Relaxed point defects in GaAlN2 (Pmc21)

Each is one defect in a periodic cell, named by the atoms that it adds and removes. Nearby atoms may have rearranged, and its site needn't be the most stable one. Unless it was free, the lattice is the bulk crystal's, which may come from another functional.

Co in place of one Al atom (Al15CoGa16N32, atomic moments summing to 3.6 μB), loosely relaxed in r2SCAN:
64
Lattice="-6.2897 5.4381 5.0925 -6.2897 5.4381 -5.0925 -6.2897 -5.4381 5.0925" pbc="T T T"
N -7.872 3.578 -3.208
N -4.719 3.582 -3.206
Ga -9.433 4.526 -2.541
Ga -6.296 4.503 -2.541
N -11.009 1.859 -0.658
N -7.861 1.86 -0.665
N -4.719 1.857 -0.659
N -11.009 7.291 -0.658
N -9.436 4.492 -0.578
N -6.291 4.494 -0.579
Ga -9.433 0.914 -0.019
Ga -6.293 0.924 0.001
Ga -3.145 0.924 0.001
Al -11.009 3.621 0.007
Al -7.864 3.62 -0.002
Al -4.719 3.622 -0.002
Ga -9.436 6.355 0
Al -11.009 9.057 -0.004
N -7.855 -1.861 1.885
N -4.719 -1.848 1.903
N -12.61 0.901 1.929
N -9.406 0.898 1.934
N -14.156 3.579 1.888
N -11.012 3.649 1.903
N -7.863 3.579 1.888
N -4.719 3.58 1.887
N -6.29 0.947 1.964
N -3.147 0.947 1.964
N -12.585 6.394 1.963
N -9.433 6.393 1.962
Al -14.148 1.813 2.54
Co -11.008 1.821 2.54
Al -7.869 1.813 2.54
Al -4.719 1.816 2.545
Ga -6.29 4.518 2.542
Al -14.159 7.256 2.541
Al -11.009 7.255 2.544
Ga -9.431 -0.937 2.552
Ga -6.295 -0.913 2.552
Ga -12.601 4.536 2.555
Ga -9.418 4.534 2.554
N -7.867 -3.578 4.426
N -14.155 1.855 4.428
N -7.861 1.855 4.427
N -9.436 -0.944 4.515
N -6.292 -0.946 4.515
N -11.006 1.873 4.485
N -15.726 4.485 4.505
N -12.582 4.499 4.516
N -9.434 4.5 4.514
N -6.292 4.485 4.504
Ga -6.295 -4.524 5.071
Al -7.864 -1.818 5.091
Ga -12.586 0.92 5.087
Ga -9.428 0.919 5.09
Ga -6.292 0.917 5.093
Al -14.152 3.618 5.09
Al -11.008 3.643 5.109
Al -7.865 3.618 5.09
N -12.578 0.941 7.055
N -9.439 0.942 7.057
Ga -9.439 -0.92 7.636
Al -14.148 1.816 7.633
Al -11.009 1.819 7.634

Co in place of one Al atom (Al15CoGa16N32, charge +2), relaxed in r2SCAN:
64
Lattice="-6.2897 5.4381 5.0925 -6.2897 5.4381 -5.0925 -6.2897 -5.4381 5.0925" pbc="T T T"
N -7.847 3.588 -3.187
N -4.717 3.565 -3.197
Ga -9.434 4.509 -2.536
Ga -6.269 4.469 -2.514
N -11.007 1.84 -0.673
N -7.865 1.841 -0.647
N -4.717 1.841 -0.642
N -9.44 4.477 -0.565
N -6.288 4.477 -0.574
N -11.006 7.282 -0.65
Ga -9.444 0.909 -0.046
Ga -6.29 0.911 0.013
Ga -3.143 0.911 0.012
Al -11.007 3.592 -0.035
Al -7.867 3.607 0.006
Al -4.717 3.602 0.018
Ga -12.566 6.34 0.008
Ga -9.446 6.339 0.007
Al -11.007 9.045 0.002
N -4.716 -1.868 1.87
N -7.876 -1.85 1.905
N -11.007 3.503 1.928
N -14.156 3.578 1.895
N -7.858 3.577 1.895
N -4.717 3.571 1.902
N -6.306 0.928 1.976
N -3.127 0.929 1.975
N -12.514 0.967 1.99
N -9.5 0.966 1.99
N -12.572 6.356 1.973
N -9.441 6.356 1.972
Co -11.007 1.806 2.532
Al -14.148 7.245 2.549
Ga -9.454 -0.97 2.579
Ga -6.289 -0.93 2.557
Al -14.177 1.843 2.581
Al -7.836 1.842 2.581
Al -4.717 1.806 2.558
Ga -12.626 4.519 2.582
Ga -9.387 4.52 2.582
Ga -6.278 4.516 2.551
Al -11.006 7.23 2.563
N -11.006 1.844 4.346
N -7.858 -3.597 4.445
N -9.435 -0.961 4.519
N -6.283 -0.961 4.527
N -14.157 1.85 4.453
N -7.855 1.849 4.453
N -15.726 4.488 4.521
N -12.586 4.484 4.519
N -9.426 4.484 4.519
N -6.288 4.488 4.521
Ga -6.279 -4.529 5.046
Al -7.856 -1.831 5.099
Ga -12.622 0.88 5.09
Ga -9.391 0.88 5.091
Al -14.158 3.618 5.108
Al -7.855 3.618 5.108
Al -11.006 3.656 5.081
N -12.574 0.945 7.041
N -9.439 0.945 7.041
Ga -9.446 -0.921 7.644
Al -14.154 1.807 7.641
Al -11.007 1.813 7.623

Co in place of one Al atom (Al15CoGa16N32, charge +4, atomic moments summing to 1.7 μB), relaxed in r2SCAN:
64
Lattice="-6.2897 5.4381 5.0925 -6.2897 5.4381 -5.0925 -6.2897 -5.4381 5.0925" pbc="T T T"
N -7.85 3.602 -3.192
N -4.719 3.578 -3.203
Ga -9.433 4.518 -2.543
Ga -6.272 4.463 -2.521
N -11.009 1.849 -0.692
N -7.869 1.849 -0.652
N -11.009 7.292 -0.657
N -4.719 1.848 -0.646
N -9.444 4.492 -0.573
N -6.288 4.49 -0.584
Ga -9.452 0.919 -0.076
Al -11.009 3.599 -0.063
Ga -6.294 0.933 0.01
Ga -3.143 0.932 0.01
Al -7.875 3.618 -0.003
Al -4.719 3.615 0.014
Ga -12.566 6.346 0.009
Ga -9.452 6.346 0.009
Al -11.009 9.061 0.002
N -4.719 -1.853 1.86
N -7.877 -1.836 1.902
N -11.009 3.485 1.932
N -14.154 3.588 1.887
N -7.864 3.588 1.885
N -4.72 3.579 1.898
N -6.309 0.938 1.965
N -3.129 0.938 1.965
N -12.499 0.988 1.989
N -9.519 0.988 1.989
N -12.573 6.366 1.964
N -9.443 6.367 1.963
Co -11.008 1.816 2.523
Al -4.719 1.81 2.55
Ga -6.277 4.527 2.55
Al -14.15 7.26 2.542
Ga -9.456 -0.976 2.572
Ga -6.293 -0.921 2.551
Al -14.186 1.855 2.573
Al -7.831 1.855 2.573
Ga -12.645 4.548 2.583
Ga -9.372 4.549 2.583
Al -11.009 7.241 2.559
N -11.008 1.859 4.291
N -7.858 -3.588 4.441
N -14.155 1.863 4.443
N -7.862 1.862 4.442
N -9.44 -0.949 4.508
N -6.283 -0.947 4.52
N -15.729 4.497 4.513
N -12.59 4.5 4.51
N -9.427 4.5 4.509
N -6.289 4.497 4.514
Ga -6.276 -4.519 5.017
Al -7.853 -1.819 5.091
Ga -12.648 0.873 5.097
Ga -9.368 0.872 5.097
Al -14.162 3.635 5.11
Al -7.856 3.634 5.108
Al -11.008 3.702 5.085
N -12.575 0.953 7.027
N -9.442 0.953 7.028
Ga -9.452 -0.911 7.642
Al -14.156 1.822 7.635
Al -11.008 1.826 7.608

Co in place of one Al atom (Al15CoGa16N32, charge -2, atomic moments summing to 1.9 μB), loosely relaxed in r2SCAN:
64
Lattice="-6.2897 5.4381 5.0925 -6.2897 5.4381 -5.0925 -6.2897 -5.4381 5.0925" pbc="T T T"
N -7.879 3.558 -3.21
N -4.719 3.563 -3.202
Ga -6.289 4.53 -2.554
N -4.719 1.846 -0.658
N -11.009 1.85 -0.682
N -7.867 1.851 -0.658
N -9.416 4.496 -0.615
N -6.295 4.466 -0.581
N -11.009 7.279 -0.649
Al -11.009 3.635 -0.051
Ga -12.57 0.908 0.039
Ga -9.448 0.908 0.039
Ga -6.299 0.918 0.009
Ga -3.139 0.918 0.009
Al -7.867 3.611 -0.005
Al -4.719 3.616 -0.006
Ga -12.588 6.343 0.013
Ga -9.43 6.343 0.013
Al -11.009 9.047 0.007
N -11.009 3.86 1.756
N -7.848 -1.88 1.883
N -4.719 -1.84 1.898
N -12.667 0.872 1.938
N -9.351 0.871 1.939
N -14.161 3.58 1.885
N -7.856 3.579 1.885
N -4.719 3.577 1.886
N -6.28 0.96 1.967
N -3.159 0.96 1.967
N -12.601 6.406 1.973
N -9.417 6.406 1.973
Ga -9.438 -0.908 2.539
Ga -6.302 -0.907 2.524
Ga -3.136 -0.907 2.524
Al -14.123 1.805 2.545
Al -7.896 1.805 2.545
Co -11.008 2.121 2.533
Ga -15.725 4.512 2.55
Ga -6.293 4.511 2.55
Al -11.009 7.243 2.543
Al -4.72 1.819 2.553
Ga -12.584 4.516 2.553
Ga -9.434 4.516 2.553
Al -14.167 7.251 2.552
N -7.86 -3.587 4.435
N -14.157 1.846 4.438
N -7.861 1.846 4.437
N -9.432 -0.972 4.511
N -6.311 -0.942 4.478
N -15.729 4.468 4.505
N -12.587 4.498 4.524
N -9.43 4.498 4.523
N -6.289 4.468 4.505
N -11.009 1.819 4.601
Al -7.861 -1.827 5.088
Ga -12.568 0.902 5.084
Ga -9.449 0.902 5.084
Al -14.152 3.607 5.095
Al -11.008 3.585 5.073
Al -7.865 3.607 5.096
N -12.591 0.923 7.073
N -9.427 0.924 7.073
Al -14.14 1.813 7.645
Al -11.009 1.809 7.608

Co in place of one Al atom (Al15CoGa16N32, charge -4), loosely relaxed in r2SCAN:
64
Lattice="-6.2897 5.4381 5.0925 -6.2897 5.4381 -5.0925 -6.2897 -5.4381 5.0925" pbc="T T T"
N -7.84 3.543 -3.204
N -4.72 3.552 -3.196
Ga -6.277 4.558 -2.564
N -11.011 1.83 -0.781
N -7.886 1.885 -0.662
N -9.39 4.523 -0.713
N -4.72 1.878 -0.645
N -6.296 4.477 -0.595
N -11.009 7.286 -0.628
Al -11.007 3.636 -0.255
Ga -12.549 0.946 0.037
Ga -9.473 0.947 0.038
Ga -6.323 0.973 0.034
Ga -3.118 0.975 0.034
Al -7.884 3.638 -0.022
Al -4.719 3.641 -0.002
Ga -12.575 6.314 0.044
Ga -9.442 6.315 0.042
Al -11.01 9.052 0.015
N -11.001 3.801 1.476
N -4.719 -1.814 1.846
N -7.89 -1.889 1.887
N -12.653 0.9 1.928
N -9.389 0.913 1.936
N -14.181 3.595 1.858
N -7.829 3.599 1.855
N -4.717 3.606 1.893
N -6.299 1.021 1.992
N -3.15 1.021 1.991
N -12.581 6.335 2.004
N -9.435 6.338 2.002
Ga -6.319 -0.878 2.438
Ga -3.12 -0.878 2.437
Ga -9.454 -0.877 2.53
Al -14.084 1.85 2.561
Al -4.724 1.845 2.574
Al -7.946 1.857 2.565
Ga -12.455 4.262 2.609
Ga -9.549 4.276 2.608
Ga -15.706 4.527 2.553
Ga -6.307 4.529 2.552
Al -14.131 7.227 2.557
Al -11.009 7.204 2.553
Co -10.983 2.373 2.821
N -7.844 -3.554 4.427
N -6.335 -0.917 4.381
N -9.43 -0.962 4.5
N -14.176 1.86 4.457
N -7.84 1.86 4.461
N -15.744 4.485 4.51
N -6.274 4.485 4.508
N -12.647 4.582 4.632
N -9.369 4.583 4.632
N -11.006 1.767 4.701
Al -11.009 3.608 4.922
Al -7.841 -1.802 5.072
Ga -12.595 0.905 5.085
Ga -9.42 0.903 5.089
Al -14.169 3.632 5.11
Al -7.849 3.631 5.111
N -12.616 0.933 7.068
N -9.402 0.931 7.07
Al -11.009 1.823 7.513
Al -14.177 1.793 7.646

Co in place of one Al atom (Al15CoGa16N32, charge -3, atomic moments summing to 1.2 μB), loosely relaxed in r2SCAN:
64
Lattice="-6.2897 5.4381 5.0925 -6.2897 5.4381 -5.0925 -6.2897 -5.4381 5.0925" pbc="T T T"
N -7.858 3.559 -3.21
N -4.719 3.555 -3.204
Ga -6.279 4.553 -2.568
N -11.01 1.85 -0.722
N -7.877 1.87 -0.666
N -4.72 1.866 -0.655
N -9.407 4.508 -0.664
N -6.292 4.479 -0.598
N -11.008 7.282 -0.64
Al -11.013 3.644 -0.147
Ga -12.563 0.93 0.036
Ga -9.458 0.929 0.036
Ga -6.311 0.95 0.018
Ga -3.127 0.954 0.021
Al -7.87 3.628 -0.024
Al -4.719 3.631 -0.009
Ga -12.581 6.331 0.031
Ga -9.436 6.329 0.032
Al -11.008 9.05 0.006
N -11.018 3.868 1.614
N -7.869 -1.882 1.88
N -4.72 -1.822 1.872
N -12.659 0.896 1.927
N -9.363 0.892 1.929
N -14.188 3.591 1.861
N -7.822 3.594 1.854
N -4.718 3.592 1.884
N -6.294 0.995 1.976
N -3.152 0.996 1.98
N -12.596 6.367 1.992
N -9.422 6.36 1.993
Ga -9.447 -0.89 2.526
Ga -6.313 -0.886 2.48
Ga -3.127 -0.886 2.481
Ga -6.293 4.525 2.545
Al -14.149 7.246 2.549
Al -11.007 7.219 2.544
Al -14.098 1.836 2.55
Al -7.929 1.843 2.552
Al -4.722 1.833 2.56
Ga -12.545 4.389 2.574
Ga -9.476 4.367 2.582
Co -10.982 2.321 2.743
N -7.852 -3.564 4.426
N -6.325 -0.926 4.425
N -14.17 1.856 4.447
N -7.846 1.858 4.448
N -9.434 -0.959 4.498
N -15.736 4.481 4.502
N -6.279 4.481 4.502
N -12.61 4.542 4.566
N -9.402 4.55 4.576
N -11.01 1.796 4.653
Al -11.004 3.599 5.008
Al -7.856 -1.809 5.072
Ga -12.589 0.908 5.084
Ga -9.427 0.91 5.083
Al -14.159 3.623 5.098
Al -7.857 3.625 5.099
N -12.598 0.935 7.069
N -9.42 0.935 7.068
Ga -9.434 -0.913 7.638
Al -14.16 1.804 7.641
Al -11.01 1.825 7.57

Co in place of one Al atom (Al15CoGa16N32, charge -1, atomic moments summing to 2.8 μB), relaxed in r2SCAN:
64
Lattice="-6.2897 5.4381 5.0925 -6.2897 5.4381 -5.0925 -6.2897 -5.4381 5.0925" pbc="T T T"
N -7.878 3.569 -3.21
N -4.719 3.582 -3.205
Ga -6.3 4.523 -2.554
N -11.009 1.856 -0.66
N -7.859 1.859 -0.663
N -4.719 1.856 -0.662
N -11.009 7.292 -0.656
N -9.428 4.497 -0.593
N -6.293 4.487 -0.583
Ga -12.583 0.913 0.011
Ga -9.434 0.913 0.01
Ga -6.293 0.919 0
Ga -3.144 0.919 0
Al -11.009 3.628 -0.004
Al -7.865 3.62 -0.003
Al -4.719 3.624 -0.007
Ga -9.434 6.353 0.003
Al -11.009 9.059 0
N -11.009 3.695 1.85
N -7.85 -1.869 1.882
N -4.719 -1.844 1.903
N -12.674 0.891 1.93
N -9.343 0.892 1.93
N -14.154 3.584 1.887
N -7.864 3.584 1.887
N -4.719 3.583 1.883
N -6.275 0.951 1.962
N -3.162 0.951 1.962
N -12.588 6.402 1.964
N -9.429 6.403 1.963
Ga -9.427 -0.915 2.538
Ga -6.294 -0.911 2.541
Ga -3.144 -0.911 2.541
Al -14.157 1.813 2.541
Co -11.009 1.822 2.55
Al -7.86 1.813 2.541
Al -4.719 1.822 2.547
Ga -12.574 4.527 2.541
Ga -9.444 4.527 2.541
Ga -6.293 4.517 2.546
Al -14.159 7.255 2.547
Al -11.009 7.258 2.541
N -7.868 -3.579 4.43
N -14.155 1.852 4.433
N -7.862 1.852 4.433
N -9.434 -0.951 4.51
N -6.3 -0.94 4.5
N -15.726 4.481 4.503
N -12.582 4.497 4.511
N -9.436 4.498 4.511
N -6.292 4.481 4.503
N -11.009 1.854 4.556
Al -7.863 -1.818 5.09
Ga -12.575 0.917 5.094
Ga -9.442 0.917 5.095
Ga -6.293 0.916 5.096
Al -14.15 3.617 5.089
Al -11.008 3.618 5.099
Al -7.868 3.617 5.089
N -12.586 0.936 7.071
N -9.432 0.936 7.071
Ga -9.434 -0.92 7.639
Al -14.148 1.817 7.639
Al -11.009 1.816 7.63

Co in place of one Al atom (Al15CoGa16N32, charge +1, atomic moments summing to 4.5 μB), relaxed in r2SCAN:
64
Lattice="-6.2897 5.4381 5.0925 -6.2897 5.4381 -5.0925 -6.2897 -5.4381 5.0925" pbc="T T T"
N -7.863 3.587 -3.202
N -4.719 3.582 -3.206
Ga -6.287 4.496 -2.538
N -11.009 1.853 -0.663
N -7.862 1.855 -0.658
N -4.719 1.855 -0.657
N -11.009 7.293 -0.657
N -9.436 4.491 -0.58
N -6.291 4.493 -0.583
Ga -9.436 0.914 -0.033
Ga -6.29 0.922 0.002
Ga -3.148 0.922 0.003
Al -11.009 3.618 -0.027
Al -7.867 3.619 -0.002
Al -4.719 3.618 0.001
Ga -12.576 6.353 -0.001
Ga -9.441 6.352 -0.001
Al -11.009 9.057 -0.004
N -7.865 -1.851 1.89
N -4.719 -1.854 1.884
N -14.154 3.586 1.887
N -11.009 3.599 1.891
N -7.864 3.585 1.887
N -4.719 3.581 1.888
N -12.593 0.936 1.956
N -9.425 0.936 1.955
N -6.292 0.944 1.964
N -3.145 0.944 1.964
N -12.581 6.384 1.962
N -9.436 6.384 1.963
Ga -6.292 -0.915 2.547
Ga -3.146 -0.915 2.547
Co -11.009 1.822 2.545
Al -4.719 1.817 2.547
Ga -6.285 4.519 2.546
Al -14.154 7.258 2.544
Al -11.009 7.251 2.547
Ga -9.441 -0.942 2.554
Al -14.172 1.832 2.553
Al -7.846 1.831 2.553
Ga -12.61 4.537 2.559
Ga -9.408 4.537 2.559
N -7.865 -3.582 4.435
N -14.153 1.857 4.436
N -11.009 1.855 4.437
N -7.864 1.857 4.436
N -9.437 -0.944 4.509
N -6.291 -0.946 4.512
N -15.726 4.49 4.51
N -12.582 4.495 4.51
N -9.434 4.495 4.51
N -6.292 4.491 4.51
Ga -6.291 -4.524 5.06
Al -7.861 -1.818 5.09
Ga -12.61 0.9 5.099
Ga -9.408 0.9 5.098
Al -14.154 3.623 5.094
Al -7.863 3.623 5.094
Al -11.008 3.652 5.095
N -12.578 0.947 7.054
N -9.438 0.947 7.053
Ga -9.443 -0.918 7.638
Al -14.153 1.82 7.637
Al -11.009 1.821 7.63

Co in place of one Al atom (Al15CoGa16N32, charge +3, atomic moments summing to 0.9 μB), relaxed in r2SCAN:
64
Lattice="-6.2897 5.4381 5.0925 -6.2897 5.4381 -5.0925 -6.2897 -5.4381 5.0925" pbc="T T T"
N -7.847 3.591 -3.185
N -4.716 3.568 -3.197
Ga -9.435 4.51 -2.537
Ga -6.269 4.457 -2.514
N -11.007 1.836 -0.679
N -11.006 7.283 -0.651
N -7.865 1.839 -0.645
N -4.717 1.84 -0.642
N -9.442 4.476 -0.565
N -6.287 4.478 -0.575
Ga -9.446 0.905 -0.062
Ga -6.289 0.913 0.015
Ga -3.145 0.913 0.015
Al -11.007 3.586 -0.048
Al -7.872 3.603 0.002
Al -4.716 3.597 0.019
Ga -12.563 6.332 0.01
Ga -9.45 6.331 0.01
Al -11.007 9.046 0.005
N -4.717 -1.868 1.869
N -7.876 -1.847 1.906
N -11.007 3.487 1.927
N -14.152 3.579 1.893
N -7.862 3.578 1.893
N -4.717 3.569 1.903
N -6.306 0.928 1.975
N -3.127 0.928 1.975
N -12.506 0.977 2.001
N -9.507 0.977 2
N -12.57 6.357 1.969
N -9.442 6.358 1.969
Co -11.006 1.809 2.532
Ga -9.453 -0.981 2.579
Ga -6.288 -0.929 2.555
Al -14.184 1.844 2.579
Al -7.828 1.843 2.58
Al -4.717 1.802 2.554
Ga -12.639 4.536 2.593
Ga -9.375 4.536 2.593
Ga -6.273 4.519 2.557
Al -14.149 7.249 2.551
Al -11.006 7.233 2.567
N -11.006 1.85 4.32
N -7.859 -3.599 4.448
N -9.436 -0.961 4.517
N -6.282 -0.961 4.527
N -14.154 1.852 4.451
N -7.858 1.851 4.452
N -15.726 4.486 4.523
N -12.587 4.487 4.52
N -9.426 4.487 4.52
N -6.288 4.486 4.523
Ga -6.278 -4.534 5.03
Al -7.851 -1.835 5.095
Ga -12.636 0.864 5.102
Ga -9.377 0.864 5.102
Al -14.156 3.623 5.112
Al -7.857 3.622 5.113
Al -11.006 3.674 5.086
N -12.574 0.943 7.039
N -9.439 0.944 7.039
Ga -9.45 -0.919 7.649
Al -14.154 1.811 7.643
Al -11.007 1.816 7.619

One interstitial K atom (Al16Ga16KN32, charge +1), loosely relaxed in r2SCAN:
65
Lattice="-6.2897 5.4381 5.0925 -6.2897 5.4381 -5.0925 -6.2897 -5.4381 5.0925" pbc="T T T"
N -4.686 3.579 -3.205
N -7.848 3.706 -3.2
Ga -6.238 4.548 -2.557
Ga -9.432 4.558 -2.515
N -11.068 1.897 -0.912
N -7.797 1.897 -0.911
N -4.733 1.822 -0.651
N -10.981 7.29 -0.67
N -9.432 4.477 -0.55
N -6.259 4.506 -0.6
Al -11.059 3.634 -0.075
Al -7.806 3.634 -0.074
Ga -12.524 0.937 -0.032
Ga -6.342 0.937 -0.031
Ga -3.143 0.923 0
Al -4.753 3.562 0.016
Ga -12.484 6.328 0.037
Ga -9.433 6.355 0.012
Al -10.986 9.064 -0.017
K -9.433 1.747 0.916
N -7.891 -1.859 1.887
N -4.726 -1.732 1.893
N -14.072 3.531 1.884
N -11.01 3.516 1.903
N -7.854 3.515 1.902
N -4.792 3.531 1.884
N -12.492 6.341 1.949
N -12.508 0.966 1.977
N -6.357 0.965 1.977
N -3.142 0.964 1.96
N -9.433 6.368 1.967
Al -14.024 7.336 2.274
Ga -6.337 -0.891 2.536
Al -14.131 1.785 2.541
Al -4.734 1.784 2.541
Ga -9.432 4.512 2.534
Ga -12.558 4.515 2.563
Ga -6.307 4.515 2.563
Al -10.98 7.244 2.56
Ga -9.433 -0.985 2.703
Al -11.098 1.836 2.877
Al -7.767 1.836 2.876
N -9.434 0.9 2.969
Ga -15.725 6.271 3.85
N -7.842 -3.616 4.442
N -14.175 1.852 4.423
N -15.723 4.465 4.385
N -6.317 -0.933 4.493
N -12.609 4.519 4.516
N -9.433 4.499 4.493
N -6.256 4.519 4.516
N -9.433 -1.097 4.691
N -11.12 1.929 4.732
N -7.745 1.929 4.728
Ga -9.432 0.874 4.943
Al -7.823 -1.876 5.109
Ga -12.672 0.89 5.13
Al -14.17 3.627 5.075
Al -11.024 3.729 5.134
Al -7.841 3.728 5.133
N -12.664 0.902 7.041
N -9.431 0.928 7.025
Ga -9.432 -1.115 7.414
Al -11.129 1.896 7.361
Al -14.175 1.806 7.653

One interstitial K atom (Al16Ga16KN32, charge -1), loosely relaxed in r2SCAN:
65
Lattice="-6.2897 5.4381 5.0925 -6.2897 5.4381 -5.0925 -6.2897 -5.4381 5.0925" pbc="T T T"
N -4.753 3.69 -3.288
N -7.877 3.664 -3.192
Ga -6.302 4.55 -2.535
N -4.278 2.183 -1.033
N -7.942 1.948 -0.787
N -11.098 1.894 -0.699
N -9.462 4.469 -0.592
N -6.277 4.494 -0.576
N -10.909 7.369 -0.59
Ga -5.749 1.247 -0.324
Ga -9.562 1.023 -0.119
Ga -12.595 0.919 0.014
Ga -3.152 0.961 -0.009
Al -7.864 3.608 -0.013
Al -4.658 3.699 -0.025
Ga -9.433 6.306 -0.033
Al -11.011 9.123 -0.042
Al -10.996 3.605 0.054
K -7.491 0.196 0.887
N -7.889 -1.951 1.917
N -4.752 -1.845 1.889
N -14.209 3.568 1.897
N -10.987 3.57 1.904
N -7.871 3.557 1.897
N -4.726 3.578 1.867
N -9.399 6.324 1.888
N -12.561 6.416 1.921
N -12.601 0.968 1.965
N -9.502 1.001 2
N -3.178 0.955 1.958
Al -10.937 7.322 2.295
Ga -3.178 -0.904 2.548
Al -14.182 1.806 2.522
Ga -12.595 4.528 2.467
Ga -9.449 4.521 2.548
Ga -6.3 4.508 2.523
Al -14.153 7.296 2.469
Ga -9.485 -0.927 2.583
Al -11.057 1.839 2.593
Al -4.781 1.792 2.551
Ga -6.271 -1.048 2.79
N -6.367 0.9 2.826
Al -7.954 1.903 2.788
N -12.606 4.278 4.341
N -14.163 1.742 4.389
N -7.834 -3.596 4.456
N -9.384 -0.846 4.531
N -11.03 1.849 4.473
N -15.723 4.528 4.5
N -9.47 4.541 4.508
N -6.311 4.515 4.48
N -7.975 1.983 4.628
N -6.293 -1.031 4.699
Ga -6.298 0.956 4.908
Al -14.175 3.46 4.991
Al -7.894 -1.838 5.129
Ga -12.586 0.905 5.101
Al -11.054 3.649 5.073
Al -7.895 3.725 5.139
Ga -9.472 0.962 5.155
N -12.596 0.929 7.051
N -9.469 0.952 7.087
Ga -9.453 -0.912 7.642
Al -11.041 1.822 7.61
Al -14.185 1.757 7.671

One interstitial K atom (Al16Ga16KN32, charge -3), loosely relaxed in r2SCAN:
65
Lattice="-6.2897 5.4381 5.0925 -6.2897 5.4381 -5.0925 -6.2897 -5.4381 5.0925" pbc="T T T"
N -4.707 3.663 -3.272
N -7.86 3.738 -3.191
Ga -6.262 4.549 -2.538
N -7.867 1.932 -0.965
N -11.317 2.037 -1.01
N -4.404 2.035 -1.011
N -9.445 4.471 -0.585
N -6.277 4.47 -0.585
N -10.878 7.374 -0.59
Ga -9.761 1.199 -0.259
Ga -5.965 1.197 -0.262
Ga -3.174 0.952 -0.027
Al -7.86 3.517 -0.039
Al -10.992 3.556 0.029
Al -4.731 3.552 0.029
Ga -9.402 6.325 -0.041
Al -10.953 9.143 -0.045
K -7.862 0.372 1.009
N -4.723 -1.775 1.82
N -7.859 -1.94 1.903
N -12.559 0.973 1.947
N -3.163 0.973 1.946
N -7.861 3.482 1.911
N -14.149 3.567 1.93
N -10.99 3.567 1.906
N -4.731 3.566 1.906
N -9.375 6.319 1.882
N -12.526 6.388 1.866
Al -14.152 7.301 2.295
Al -10.943 7.279 2.303
Al -14.15 1.809 2.516
Al -10.942 1.789 2.542
Al -4.778 1.791 2.546
Ga -9.427 4.497 2.516
Ga -6.293 4.496 2.516
Ga -12.569 4.55 2.494
Ga -3.168 -0.89 2.554
Ga -6.255 -1.033 2.749
Ga -9.465 -1.035 2.751
N -9.387 0.884 2.855
N -6.333 0.885 2.852
Al -7.86 1.91 2.994
N -7.86 -3.622 4.45
N -14.15 1.799 4.377
N -15.701 4.512 4.419
N -12.598 4.516 4.42
N -11.134 1.938 4.501
N -9.444 4.534 4.477
N -6.275 4.533 4.477
N -9.428 -1.043 4.689
N -6.295 -1.042 4.687
N -7.86 2.023 4.815
Ga -9.489 0.921 4.934
Ga -6.233 0.922 4.936
Al -14.149 3.549 4.973
Al -11.056 3.706 5.047
Ga -6.257 -4.487 5.067
Ga -12.608 0.886 5.052
Al -7.861 -1.881 5.168
Al -7.86 3.782 5.161
N -12.635 0.88 6.975
N -9.486 0.949 6.956
Al -11.067 1.842 7.396
Ga -9.441 -0.888 7.587
Al -14.15 1.755 7.656

One interstitial K atom (Al16Ga16KN32, charge -2, atomic moments summing to 0.7 μB), loosely relaxed in r2SCAN:
65
Lattice="-6.2897 5.4381 5.0925 -6.2897 5.4381 -5.0925 -6.2897 -5.4381 5.0925" pbc="T T T"
N -7.86 3.749 -3.197
N -4.692 3.663 -3.229
Ga -6.265 4.553 -2.527
N -7.957 1.945 -0.998
N -11.325 2.051 -1.001
N -4.504 1.963 -0.903
Ga -6.175 1.107 -0.665
N -9.449 4.483 -0.577
N -6.288 4.459 -0.577
N -10.873 7.375 -0.514
Ga -9.809 1.15 -0.231
Ga -3.17 0.934 -0.01
Al -7.875 3.527 -0.039
Al -11.001 3.577 0.013
Al -4.746 3.552 0.038
Ga -9.38 6.321 -0.001
Al -10.951 9.161 -0.005
K -7.825 0.413 0.996
N -4.717 -1.771 1.816
N -7.843 -1.919 1.902
N -7.852 3.484 1.912
N -4.736 3.542 1.911
N -14.157 3.556 1.917
N -10.972 3.559 1.886
N -9.365 6.332 1.923
N -12.554 0.97 1.952
N -3.166 0.975 1.958
N -12.521 6.392 1.973
Al -14.201 7.318 2.237
Al -10.909 7.295 2.344
Al -14.143 1.802 2.521
Al -10.917 1.776 2.521
Ga -12.565 4.486 2.451
Ga -9.416 4.493 2.524
Ga -6.287 4.502 2.519
Ga -3.166 -0.885 2.56
Ga -9.439 -1.007 2.74
Ga -6.235 -1 2.734
Al -4.696 1.829 2.665
N -6.258 0.928 2.756
N -9.34 0.9 2.863
Al -7.808 1.918 3
N -14.15 1.801 4.386
N -15.7 4.502 4.416
N -12.602 4.511 4.398
N -7.875 -3.618 4.452
N -11.13 1.933 4.478
N -9.441 4.521 4.481
N -6.266 4.535 4.483
N -9.447 -1.065 4.672
N -6.306 -0.998 4.683
N -7.821 2 4.841
Ga -9.493 0.908 4.919
Ga -6.211 0.929 4.977
Al -14.156 3.548 4.985
Al -11.05 3.692 5.042
Ga -6.266 -4.482 5.073
Ga -12.6 0.886 5.052
Al -7.872 -1.877 5.157
Al -7.848 3.782 5.159
N -9.504 0.936 6.932
N -12.627 0.884 6.976
Al -11.068 1.846 7.403
Ga -9.444 -0.891 7.58
Al -14.126 1.769 7.662
